Crystal record: CaAg2S2 (I41/amd)

This crystal was modelled from SrAg2S2 (I41/amd; itself a constructed crystal) by replacing Sr by Ca.

The geometry is from HSE06 (VASP, 450 eV cutoff) under symmetry constraints. Single-point runs followed with HLE17 (VASP). Values from r2SCAN (VASP) and the machine-learned potential SevenNet-0 follow a separate relaxation.

Computing times, on virtual CPUs of a shared AMD EPYC server
Method | k-points | One run
HSE06 (VASP) | 3×3×3 | 5.6 min on 16 CPUs
r2SCAN (VASP) | 6×6×6 | 5.7 min on 2 CPUs
mBJ (VASP) | 6×6×6 | 8.2 min on 1 CPU
HLE17 (VASP) | 6×6×6 | 65 min on 1 CPU
SevenNet-0 | n/a | under 1 s on 1 CPU
One run is the wall time to compute the 10-atom cell from scratch, at fixed geometry with those k-points, plus any analysis of its bands, orbitals and charges, which differs between methods. Semilocal runs correct the energies, forces and stresses of HSE06 (VASP) for a coarse k-mesh, and a single run's time leaves them out.

The formation energy's elemental references include the S8 molecule. HLE17 is the meta-GGA TPSS with its exchange raised by a quarter and its correlation halved, for band gaps. The HSE06 k-mesh is coarse, which can put its gap about 0.05 eV off.

The crystal is tetragonal (I41/amd). Its primitive cell in extended XYZ format, in Å:
10
Lattice="-2.9571 6.2939 -2.9571 2.9571 6.2939 2.9571 2.9571 -6.2939 -2.9571" pbc="T T T"
S 0 9.753 0
S 0 5.982 -2.957
S 0 0.312 -2.957
S 0 2.835 0
Ca 0 0 0
Ca 0 3.147 -2.957
Ag 2.957 1.573 -1.479
Ag 1.479 -1.573 -2.957
Ag 0 7.867 -1.479
Ag 1.479 4.72 0

Ca has 6 S at 2.84 to 2.97 Å.

At 0 K, SevenNet-0 finds a vibration that is very soft or unstable.

Property | Method and value
Band gap (eV) | HSE06 gives 2.74, r2SCAN gives 2.22, HLE17 gives 2.47
Formation energy (eV/atom) | HSE06 gives −0.961, r2SCAN gives −1.016, SevenNet-0 gives −0.852
Volume per atom (Å³) | HSE06 gives 22.02, r2SCAN gives 21.64, SevenNet-0 gives 22.22
Bulk modulus (GPa) | SevenNet-0 gives 45
Harmonic-mean electron mass (m_e) | r2SCAN gives 0.237, HLE17 gives 0.402
Harmonic-mean hole mass (m_e) | HLE17 gives 1.54

In HSE06 the conduction edge is mainly Ag p.